Relaxed surfaces of GeAs2 (P-421m)

Miller indices refer to the conventional cell with roughly a = 5.2 Å, c = 5.8 Å. A slab's termination, or an adsorbate's site, needn't be the most stable one. Unless it was free, the lattice is the bulk crystal's, which may come from another functional.

A (001) slab (12 As and 6 Ge atoms), relaxed in r2SCAN:
18
Lattice="5.2102 0 0 0 5.2102 0 0 0 28.057" pbc="T T F"
As 1.737 0.868 6.935
As 3.473 4.343 6.935
Ge 0 0 8.446
Ge 2.605 2.605 8.446
As 4.345 1.739 9.953
As 0.866 3.471 9.953
As 1.739 0.867 12.52
As 3.472 4.344 12.52
Ge 0 0 14.028
Ge 2.605 2.605 14.028
As 4.344 1.739 15.537
As 0.867 3.472 15.537
As 1.739 0.866 18.104
As 3.471 4.345 18.104
Ge 0 0 19.611
Ge 2.605 2.605 19.611
As 4.343 1.737 21.122
As 0.868 3.473 21.122
